Relaxed structures from a DFT study of CH2F2 adsorbed on TiN(111), with a full layer of NH in the places of the next N

They can include metastable forms and reference structures, such as a clean host or a free molecule. Learned potentials proposed many of the starting structures, and made any amorphous part.

A slab (CF2H14N48O12Ti48), relaxed in r2SCAN+rVV10 with the first 48 atoms held:
125
Lattice="10.3475 0 0 -5.1737 8.9612 0 0 0 27" pbc="T T F"
O 1.725 0 5
O 6.898 0 5
O -0.862 1.494 5
O 4.311 1.494 5
O 1.725 2.987 5
O 6.898 2.987 5
O -0.862 4.481 5
O 4.311 4.481 5
O -3.449 5.974 5
O 1.725 5.974 5
O -0.862 7.468 5
O 4.311 7.468 5
Ti 3.449 0 5.95
Ti 8.623 0 5.95
Ti 0.862 1.494 5.95
Ti 6.036 1.494 5.95
Ti -1.725 2.987 5.95
Ti 3.449 2.987 5.95
Ti 0.862 4.481 5.95
Ti 6.036 4.481 5.95
Ti -1.725 5.974 5.95
Ti 3.449 5.974 5.95
Ti -4.311 7.468 5.95
Ti 0.862 7.468 5.95
N 0 0 7.17
N 5.174 0 7.17
N 2.587 1.494 7.17
N 7.761 1.494 7.17
N 0 2.987 7.17
N 5.174 2.987 7.17
N -2.587 4.481 7.17
N 2.587 4.481 7.17
N 0 5.974 7.17
N 5.174 5.974 7.17
N -2.587 7.468 7.17
N 2.587 7.468 7.17
Ti 1.725 0 8.389
Ti 6.898 0 8.389
Ti -0.862 1.494 8.389
Ti 4.311 1.494 8.389
Ti 1.725 2.987 8.389
Ti 6.898 2.987 8.389
Ti -0.862 4.481 8.389
Ti 4.311 4.481 8.389
Ti -3.449 5.974 8.389
Ti 1.725 5.974 8.389
Ti -0.862 7.468 8.389
Ti 4.311 7.468 8.389
N 3.449 0 9.61
N 8.623 -0.001 9.612
N 0.862 1.493 9.611
N 6.037 1.493 9.61
N -1.725 2.987 9.61
N 3.449 2.989 9.61
N 0.863 4.481 9.61
N 6.036 4.481 9.61
N -1.725 5.975 9.609
N 3.449 5.975 9.613
N -4.312 7.468 9.611
N 0.863 7.468 9.611
Ti 5.174 0.002 10.833
Ti 2.589 1.495 10.831
Ti 7.759 1.497 10.835
Ti 0 2.989 10.832
Ti 5.174 2.987 10.831
Ti -2.585 4.481 10.83
Ti 2.586 4.479 10.836
Ti -0.001 5.974 10.833
Ti 5.173 5.978 10.84
Ti -2.582 7.469 10.833
Ti 2.59 7.469 10.843
Ti 5.173 8.96 10.841
N 1.726 2.989 12.049
N 6.9 2.986 12.048
N -3.447 5.976 12.048
N -3.447 8.959 12.049
N 6.9 0.002 12.053
N 4.312 1.494 12.051
N 9.483 1.494 12.05
N -0.862 4.481 12.051
N 4.309 4.481 12.05
N 1.726 5.973 12.053
N -0.864 7.468 12.05
N 4.311 7.468 12.066
Ti 3.445 0.004 13.285
Ti 8.629 0.004 13.302
Ti 0.87 1.508 13.266
Ti 6.039 1.491 13.285
Ti -1.718 2.99 13.284
Ti 3.456 2.991 13.284
Ti 0.866 4.49 13.285
Ti 6.043 4.473 13.265
Ti -1.729 5.977 13.284
Ti 3.456 5.979 13.304
Ti -4.313 7.472 13.296
Ti 0.854 7.471 13.272
N 0.006 0.01 14.353
N 2.585 1.495 14.354
N 7.762 1.494 14.362
N 0.003 2.988 14.353
N 5.177 2.987 14.353
N 2.588 4.481 14.361
N 7.758 4.481 14.354
N -0.001 5.977 14.354
N 5.18 5.966 14.353
N -2.59 7.468 14.362
N 2.581 7.468 14.361
N 0 8.96 14.355
H 5.292 5.821 15.35
H 0.104 0.143 15.352
H 2.573 1.482 15.368
H 7.752 1.51 15.376
H 0.001 2.976 15.368
H 5.178 2.98 15.367
H 2.576 4.447 15.375
H 7.747 4.474 15.368
H -0.027 5.965 15.368
H -2.599 7.456 15.377
H 2.432 7.463 15.364
H -0.027 8.953 15.369
H 4.35 7.452 16.325
C 4.726 7.466 17.351
F 5.59 6.42 17.515
F -4.917 8.62 17.544
H 3.956 7.4 18.123

A slab (CF2H14N48O12Ti48), relaxed in r2SCAN+rVV10 with the first 48 atoms held:
125
Lattice="10.3475 0 0 -5.1737 8.9612 0 0 0 27" pbc="T T F"
O 1.725 0 5
O 6.898 0 5
O -0.862 1.494 5
O 4.311 1.494 5
O 1.725 2.987 5
O 6.898 2.987 5
O -0.862 4.481 5
O 4.311 4.481 5
O -3.449 5.974 5
O 1.725 5.974 5
O -0.862 7.468 5
O 4.311 7.468 5
Ti 3.449 0 5.95
Ti 8.623 0 5.95
Ti 0.862 1.494 5.95
Ti 6.036 1.494 5.95
Ti -1.725 2.987 5.95
Ti 3.449 2.987 5.95
Ti 0.862 4.481 5.95
Ti 6.036 4.481 5.95
Ti -1.725 5.974 5.95
Ti 3.449 5.974 5.95
Ti -4.311 7.468 5.95
Ti 0.862 7.468 5.95
N 0 0 7.17
N 5.174 0 7.17
N 2.587 1.494 7.17
N 7.761 1.494 7.17
N 0 2.987 7.17
N 5.174 2.987 7.17
N -2.587 4.481 7.17
N 2.587 4.481 7.17
N 0 5.974 7.17
N 5.174 5.974 7.17
N -2.587 7.468 7.17
N 2.587 7.468 7.17
Ti 1.725 0 8.389
Ti 6.898 0 8.389
Ti -0.862 1.494 8.389
Ti 4.311 1.494 8.389
Ti 1.725 2.987 8.389
Ti 6.898 2.987 8.389
Ti -0.862 4.481 8.389
Ti 4.311 4.481 8.389
Ti -3.449 5.974 8.389
Ti 1.725 5.974 8.389
Ti -0.862 7.468 8.389
Ti 4.311 7.468 8.389
N 3.448 0.001 9.612
N 8.624 0 9.611
N 0.863 1.493 9.612
N 6.036 1.494 9.61
N -1.724 2.987 9.61
N 3.449 2.986 9.612
N 0.863 4.48 9.61
N 6.036 4.481 9.61
N -1.725 5.975 9.61
N 3.45 5.975 9.61
N -4.311 7.468 9.612
N 0.862 7.468 9.609
Ti 0.004 0.001 10.841
Ti 5.178 0.002 10.834
Ti 2.586 1.492 10.844
Ti 7.761 1.495 10.832
Ti 0 2.99 10.836
Ti 5.176 2.989 10.833
Ti -2.586 4.48 10.83
Ti 2.587 4.483 10.833
Ti 0.002 5.975 10.83
Ti 5.172 5.972 10.834
Ti -2.588 7.471 10.84
Ti 2.585 7.467 10.83
N 6.897 0 12.049
N -0.861 4.479 12.049
N 6.896 5.974 12.048
N -0.86 7.47 12.049
N 4.313 7.466 12.048
N 1.725 0.001 12.066
N -0.861 1.496 12.052
N 4.313 1.492 12.052
N 1.722 2.987 12.053
N 6.898 2.988 12.051
N 4.313 4.483 12.05
N 1.725 5.975 12.051
Ti 3.449 0.002 13.298
Ti 8.614 0.005 13.268
Ti 0.863 1.494 13.306
Ti 6.031 1.498 13.286
Ti -1.725 2.986 13.284
Ti 3.456 3.002 13.27
Ti 0.869 4.481 13.285
Ti 6.041 4.489 13.286
Ti -1.716 5.968 13.265
Ti 3.455 5.984 13.285
Ti -4.304 7.473 13.297
Ti 0.861 7.468 13.284
N 5.173 -0.001 14.362
N 2.592 1.501 14.36
N 7.759 1.492 14.353
N 0 2.988 14.362
N 5.173 2.99 14.355
N -2.584 4.482 14.354
N 2.589 4.482 14.354
N -0.001 5.974 14.354
N 5.176 5.977 14.361
N -2.582 7.459 14.352
N 2.589 7.471 14.354
N 5.164 8.96 14.355
H -2.481 7.304 15.348
H 7.747 1.477 15.368
H 2.672 1.619 15.364
H -0.025 3.002 15.377
H 5.178 2.996 15.369
H -2.587 4.482 15.368
H 2.593 4.493 15.369
H -0.013 5.966 15.368
H 5.174 5.988 15.376
H 2.583 7.462 15.369
H 0.008 8.938 15.376
H 4.997 8.896 15.353
H -3.463 8.96 16.308
C -3.559 8.586 17.33
F 5.603 7.914 17.438
F -2.552 7.692 17.567
H 1.647 0.393 18.107

A slab (CF2H14N48O12Ti48), relaxed in r2SCAN+rVV10 with the first 48 atoms held:
125
Lattice="10.3475 0 0 -5.1737 8.9612 0 0 0 27" pbc="T T F"
O 1.725 0 5
O 6.898 0 5
O -0.862 1.494 5
O 4.311 1.494 5
O 1.725 2.987 5
O 6.898 2.987 5
O -0.862 4.481 5
O 4.311 4.481 5
O -3.449 5.974 5
O 1.725 5.974 5
O -0.862 7.468 5
O 4.311 7.468 5
Ti 3.449 0 5.95
Ti 8.623 0 5.95
Ti 0.862 1.494 5.95
Ti 6.036 1.494 5.95
Ti -1.725 2.987 5.95
Ti 3.449 2.987 5.95
Ti 0.862 4.481 5.95
Ti 6.036 4.481 5.95
Ti -1.725 5.974 5.95
Ti 3.449 5.974 5.95
Ti -4.311 7.468 5.95
Ti 0.862 7.468 5.95
N 0 0 7.17
N 5.174 0 7.17
N 2.587 1.494 7.17
N 7.761 1.494 7.17
N 0 2.987 7.17
N 5.174 2.987 7.17
N -2.587 4.481 7.17
N 2.587 4.481 7.17
N 0 5.974 7.17
N 5.174 5.974 7.17
N -2.587 7.468 7.17
N 2.587 7.468 7.17
Ti 1.725 0 8.389
Ti 6.898 0 8.389
Ti -0.862 1.494 8.389
Ti 4.311 1.494 8.389
Ti 1.725 2.987 8.389
Ti 6.898 2.987 8.389
Ti -0.862 4.481 8.389
Ti 4.311 4.481 8.389
Ti -3.449 5.974 8.389
Ti 1.725 5.974 8.389
Ti -0.862 7.468 8.389
Ti 4.311 7.468 8.389
N 3.449 0.001 9.612
N 8.623 0.001 9.61
N 0.864 1.494 9.612
N 6.036 1.494 9.611
N -1.724 2.987 9.609
N 3.449 2.987 9.612
N 0.863 4.481 9.611
N 6.035 4.48 9.611
N -1.724 5.975 9.61
N 3.449 5.973 9.611
N -4.311 7.468 9.609
N 0.862 7.468 9.609
Ti 5.175 0 10.836
Ti 2.589 1.497 10.842
Ti 7.764 1.495 10.832
Ti 0 2.988 10.836
Ti 5.172 2.987 10.838
Ti -2.583 4.481 10.831
Ti 2.588 4.479 10.838
Ti -0.001 5.978 10.832
Ti 5.175 5.976 10.835
Ti -2.589 7.468 10.834
Ti 2.585 7.471 10.831
Ti -5.173 8.96 10.834
N 6.899 -0.001 12.05
N 6.901 2.987 12.046
N -0.863 4.481 12.05
N -3.448 5.976 12.049
N 1.723 5.976 12.047
N 4.312 7.469 12.049
N -0.863 1.494 12.051
N 4.309 1.497 12.059
N 1.729 2.987 12.059
N 4.31 4.478 12.055
N -0.862 7.467 12.051
N -3.45 8.96 12.052
Ti 3.455 0.001 13.282
Ti 8.623 0.003 13.282
Ti 0.86 1.499 13.281
Ti 6.037 1.493 13.276
Ti 3.453 2.994 13.323
Ti 8.618 2.991 13.287
Ti 0.861 4.481 13.276
Ti 6.038 4.492 13.273
Ti -1.722 5.976 13.282
Ti 3.457 5.981 13.273
Ti -4.307 7.476 13.29
Ti 0.868 7.465 13.287
N 0 0.002 14.357
N 2.585 1.49 14.364
N 7.757 1.495 14.356
N -0.004 2.988 14.353
N 5.182 2.988 14.357
N 2.584 4.488 14.357
N 7.758 4.48 14.356
N 0.003 5.972 14.356
N 5.176 5.977 14.352
N -2.585 7.469 14.357
N 2.588 7.465 14.356
N 0.003 8.958 14.353
H 2.524 1.386 15.371
H 7.754 1.48 15.37
H -0.018 2.989 15.367
H 5.346 3.001 15.356
H 7.739 4.478 15.37
H 2.513 4.635 15.357
H -0.008 5.962 15.37
H 5.16 5.95 15.367
H -2.59 7.441 15.371
H 2.595 7.448 15.37
H 0.01 8.946 15.367
H 5.152 8.945 15.371
H 3.51 3.082 16.483
C 3.761 3.521 17.453
F 5.116 3.675 17.524
F 3.196 4.762 17.529
H 3.433 2.939 18.317

A slab (CF2H14N48O12Ti48), relaxed in r2SCAN+rVV10 with the first 48 atoms held:
125
Lattice="10.3475 0 0 -5.1737 8.9612 0 0 0 27" pbc="T T F"
O 1.725 0 5
O 6.898 0 5
O -0.862 1.494 5
O 4.311 1.494 5
O 1.725 2.987 5
O 6.898 2.987 5
O -0.862 4.481 5
O 4.311 4.481 5
O -3.449 5.974 5
O 1.725 5.974 5
O -0.862 7.468 5
O 4.311 7.468 5
Ti 3.449 0 5.95
Ti 8.623 0 5.95
Ti 0.862 1.494 5.95
Ti 6.036 1.494 5.95
Ti -1.725 2.987 5.95
Ti 3.449 2.987 5.95
Ti 0.862 4.481 5.95
Ti 6.036 4.481 5.95
Ti -1.725 5.974 5.95
Ti 3.449 5.974 5.95
Ti -4.311 7.468 5.95
Ti 0.862 7.468 5.95
N 0 0 7.17
N 5.174 0 7.17
N 2.587 1.494 7.17
N 7.761 1.494 7.17
N 0 2.987 7.17
N 5.174 2.987 7.17
N -2.587 4.481 7.17
N 2.587 4.481 7.17
N 0 5.974 7.17
N 5.174 5.974 7.17
N -2.587 7.468 7.17
N 2.587 7.468 7.17
Ti 1.725 0 8.389
Ti 6.898 0 8.389
Ti -0.862 1.494 8.389
Ti 4.311 1.494 8.389
Ti 1.725 2.987 8.389
Ti 6.898 2.987 8.389
Ti -0.862 4.481 8.389
Ti 4.311 4.481 8.389
Ti -3.449 5.974 8.389
Ti 1.725 5.974 8.389
Ti -0.862 7.468 8.389
Ti 4.311 7.468 8.389
N 3.449 0 9.611
N 8.623 0 9.611
N 0.862 1.493 9.611
N 6.036 1.494 9.61
N -1.725 2.987 9.609
N 3.449 2.988 9.61
N 0.863 4.481 9.609
N 6.036 4.482 9.612
N -1.725 5.975 9.611
N 3.45 5.975 9.612
N -4.312 7.468 9.612
N 0.863 7.468 9.609
Ti 5.177 0 10.831
Ti 2.588 1.495 10.835
Ti 7.76 1.497 10.832
Ti -0.002 2.99 10.831
Ti 5.172 2.987 10.834
Ti -2.586 4.481 10.835
Ti 2.587 4.479 10.834
Ti 0.004 5.975 10.832
Ti 5.176 5.977 10.842
Ti -2.589 7.468 10.838
Ti 2.586 7.469 10.836
Ti -5.173 8.959 10.839
N -0.864 1.495 12.047
N 4.312 1.495 12.05
N 1.726 2.989 12.049
N -0.861 4.48 12.049
N -0.86 7.468 12.046
N 6.897 0.001 12.05
N 6.899 2.987 12.051
N 4.311 4.48 12.052
N -3.451 5.978 12.058
N 1.724 5.975 12.051
N 4.316 7.468 12.059
N -3.451 8.958 12.055
Ti 3.45 0.011 13.276
Ti 8.622 0 13.279
Ti 0.87 1.501 13.271
Ti 6.039 1.495 13.282
Ti -1.719 2.985 13.287
Ti 3.454 2.995 13.29
Ti 0.863 4.485 13.282
Ti 6.043 4.481 13.281
Ti -1.724 5.973 13.274
Ti 3.447 5.98 13.281
Ti -4.307 7.474 13.322
Ti 0.857 7.471 13.287
N -0.003 0.008 14.357
N 5.171 0 14.356
N 2.588 1.497 14.352
N 7.764 1.492 14.356
N 0.001 2.985 14.355
N 5.176 2.989 14.357
N -2.584 4.478 14.353
N 2.587 4.483 14.357
N -0.004 5.976 14.356
N 5.172 5.97 14.364
N -2.58 7.469 14.357
N 2.583 7.468 14.353
H -0.055 0.157 15.358
H 2.563 1.47 15.367
H 7.75 1.484 15.371
H 0.009 2.969 15.37
H 5.17 2.96 15.371
H -2.576 4.47 15.367
H 2.564 4.464 15.371
H 5.11 5.858 15.37
H -0.012 5.961 15.37
H -2.414 7.46 15.356
H 2.567 7.466 15.367
H -0.021 8.956 15.37
H -4.274 7.534 16.475
C -3.978 7.937 17.447
F 0.902 0.309 17.473
F -2.625 7.807 17.579
H 5.892 7.461 18.305

A slab (CF2H14N48O12Ti48), relaxed in rev-vdW-DF2 with the first 48 atoms held:
125
Lattice="10.362 0 0 -5.181 8.9737 0 0 0 27.0378" pbc="T T F"
O 1.727 0 5.007
O 6.908 0 5.007
O -0.863 1.496 5.007
O 4.317 1.496 5.007
O 1.727 2.991 5.007
O 6.908 2.991 5.007
O -0.863 4.487 5.007
O 4.317 4.487 5.007
O -3.454 5.982 5.007
O 1.727 5.982 5.007
O -0.863 7.479 5.007
O 4.317 7.479 5.007
Ti 3.454 0 5.958
Ti 8.635 0 5.958
Ti 0.863 1.496 5.958
Ti 6.045 1.496 5.958
Ti -1.727 2.991 5.958
Ti 3.454 2.991 5.958
Ti 0.863 4.487 5.958
Ti 6.045 4.487 5.958
Ti -1.727 5.982 5.958
Ti 3.454 5.982 5.958
Ti -4.317 7.479 5.958
Ti 0.863 7.479 5.958
N 0 0 7.18
N 5.181 0 7.18
N 2.591 1.496 7.18
N 7.772 1.496 7.18
N 0 2.991 7.18
N 5.181 2.991 7.18
N -2.591 4.487 7.18
N 2.591 4.487 7.18
N 0 5.982 7.18
N 5.181 5.982 7.18
N -2.591 7.479 7.18
N 2.591 7.479 7.18
Ti 1.727 0 8.401
Ti 6.908 0 8.401
Ti -0.863 1.496 8.401
Ti 4.317 1.496 8.401
Ti 1.727 2.991 8.401
Ti 6.908 2.991 8.401
Ti -0.863 4.487 8.401
Ti 4.317 4.487 8.401
Ti -3.454 5.982 8.401
Ti 1.727 5.982 8.401
Ti -0.863 7.479 8.401
Ti 4.317 7.479 8.401
N 3.454 0 9.623
N 8.635 0 9.625
N 0.863 1.495 9.624
N 6.045 1.496 9.623
N -1.727 2.991 9.623
N 3.454 2.993 9.623
N 0.864 4.488 9.623
N 6.044 4.488 9.623
N -1.727 5.983 9.623
N 3.454 5.984 9.626
N -4.318 7.479 9.625
N 0.865 7.479 9.624
Ti 5.181 0.003 10.848
Ti 2.593 1.498 10.847
Ti 0.001 2.994 10.848
Ti 5.182 2.991 10.847
Ti -2.588 4.488 10.846
Ti -0.001 5.983 10.848
Ti -2.586 7.48 10.849
Ti -0.001 -0.001 10.857
Ti 7.771 1.499 10.851
Ti 2.59 4.487 10.852
Ti 5.18 5.986 10.856
Ti 2.593 7.48 10.858
N 6.91 0.002 12.068
N 4.318 1.496 12.067
N 9.497 1.496 12.067
N 1.728 2.994 12.065
N 6.909 2.99 12.065
N -0.863 4.488 12.067
N 4.316 4.488 12.067
N -3.453 5.985 12.065
N 1.729 5.981 12.068
N -0.865 7.479 12.065
N 4.317 7.479 12.081
N -3.452 8.973 12.065
Ti 3.449 0.004 13.299
Ti 8.641 0.003 13.317
Ti 0.871 1.51 13.283
Ti 6.047 1.493 13.3
Ti -1.721 2.993 13.298
Ti 3.46 2.995 13.299
Ti 0.866 4.496 13.3
Ti 6.052 4.479 13.282
Ti -1.732 5.984 13.299
Ti 3.46 5.987 13.319
Ti -4.319 7.482 13.31
Ti 0.853 7.481 13.285
N 0.006 0.009 14.379
N 2.589 1.498 14.379
N 7.773 1.496 14.388
N 0.003 2.993 14.379
N 5.184 2.992 14.379
N 2.592 4.488 14.387
N 7.769 4.487 14.379
N -0.001 5.986 14.38
N 5.186 5.976 14.379
N -2.594 7.479 14.387
N 2.584 7.479 14.385
N -0.001 8.972 14.38
H 0.101 0.127 15.39
H 2.581 1.489 15.403
H 7.762 1.514 15.411
H 0.002 2.982 15.403
H 5.185 2.987 15.403
H 2.581 4.455 15.411
H 7.761 4.48 15.403
H 5.287 5.845 15.388
H -0.025 5.976 15.403
H -2.596 7.47 15.411
H 2.429 7.474 15.396
H -0.025 8.967 15.404
H 4.271 7.468 16.427
C 4.629 7.475 17.468
F 5.44 6.379 17.661
F 5.389 8.605 17.664
H 3.835 7.455 18.229

A slab (CF2H14N48O12Ti48), relaxed in vdW-DF2 with the first 48 atoms held:
125
Lattice="10.6041 0 0 -5.3021 9.1834 0 0 0 27.6696" pbc="T T F"
O 1.768 0 5.124
O 7.069 0 5.124
O -0.883 1.531 5.124
O 4.418 1.531 5.124
O 1.768 3.061 5.124
O 7.069 3.061 5.124
O -0.883 4.592 5.124
O 4.418 4.592 5.124
O -3.535 6.122 5.124
O 1.768 6.122 5.124
O -0.883 7.653 5.124
O 4.418 7.653 5.124
Ti 3.534 0 6.098
Ti 8.837 0 6.098
Ti 0.883 1.531 6.098
Ti 6.186 1.531 6.098
Ti -1.768 3.061 6.098
Ti 3.534 3.061 6.098
Ti 0.883 4.592 6.098
Ti 6.186 4.592 6.098
Ti -1.768 6.122 6.098
Ti 3.534 6.122 6.098
Ti -4.418 7.653 6.098
Ti 0.883 7.653 6.098
N 0 0 7.348
N 5.302 0 7.348
N 2.651 1.531 7.348
N 7.953 1.531 7.348
N 0 3.061 7.348
N 5.302 3.061 7.348
N -2.651 4.592 7.348
N 2.651 4.592 7.348
N 0 6.122 7.348
N 5.302 6.122 7.348
N -2.651 7.653 7.348
N 2.651 7.653 7.348
Ti 1.768 0 8.597
Ti 7.069 0 8.597
Ti -0.883 1.531 8.597
Ti 4.418 1.531 8.597
Ti 1.768 3.061 8.597
Ti 7.069 3.061 8.597
Ti -0.883 4.592 8.597
Ti 4.418 4.592 8.597
Ti -3.535 6.122 8.597
Ti 1.768 6.122 8.597
Ti -0.883 7.653 8.597
Ti 4.418 7.653 8.597
N 3.535 0 9.847
N 8.837 0 9.849
N 0.884 1.53 9.847
N 6.186 1.531 9.847
N -1.767 3.061 9.847
N 3.535 3.063 9.847
N 0.884 4.593 9.847
N 6.185 4.593 9.847
N -1.767 6.123 9.847
N 3.535 6.123 9.849
N -4.419 7.653 9.848
N 0.884 7.653 9.848
Ti 0 -0.001 11.107
Ti 5.302 0.003 11.101
Ti 2.653 1.532 11.099
Ti 7.952 1.534 11.104
Ti 0.001 3.063 11.1
Ti 5.303 3.062 11.1
Ti -2.649 4.593 11.098
Ti 2.65 4.592 11.105
Ti -0.001 6.123 11.101
Ti 5.301 6.125 11.107
Ti -2.646 7.654 11.102
Ti 2.653 7.654 11.11
N 1.769 -0.001 12.343
N 7.071 0.002 12.347
N 4.419 1.531 12.345
N 9.719 1.531 12.345
N 1.768 3.062 12.344
N 7.07 3.061 12.344
N -0.884 4.592 12.345
N 4.417 4.592 12.346
N -3.533 6.124 12.343
N 1.769 6.121 12.347
N -0.885 7.653 12.345
N 4.418 7.653 12.357
Ti 3.531 0.003 13.615
Ti 8.843 0.003 13.629
Ti 0.89 1.543 13.6
Ti 6.188 1.527 13.615
Ti -1.762 3.063 13.615
Ti 3.541 3.064 13.615
Ti 0.886 4.6 13.615
Ti 6.191 4.586 13.599
Ti -1.772 6.124 13.615
Ti 3.541 6.126 13.632
Ti -4.42 7.657 13.621
Ti 0.876 7.655 13.602
N 0.006 0.007 14.692
N 2.65 1.531 14.692
N 7.954 1.531 14.7
N 0.002 3.062 14.692
N 5.305 3.06 14.692
N 2.652 4.591 14.7
N 7.951 4.592 14.693
N -0.001 6.124 14.693
N 5.307 6.116 14.693
N -2.654 7.653 14.698
N 2.646 7.653 14.699
N -0.001 9.182 14.693
H 0.077 0.091 15.704
H 2.64 1.524 15.712
H 7.947 1.547 15.719
H 0.002 3.051 15.712
H 5.307 3.06 15.712
H 2.642 4.565 15.719
H 7.942 4.589 15.712
H 5.391 6.036 15.704
H -0.017 6.119 15.712
H -2.661 7.646 15.718
H 2.541 7.653 15.713
H -0.017 9.177 15.713
H 4.318 7.635 17.012
F 5.762 6.619 17.999
C 4.842 7.67 17.965
F -5.047 8.868 18.03
H 4.212 7.601 18.849
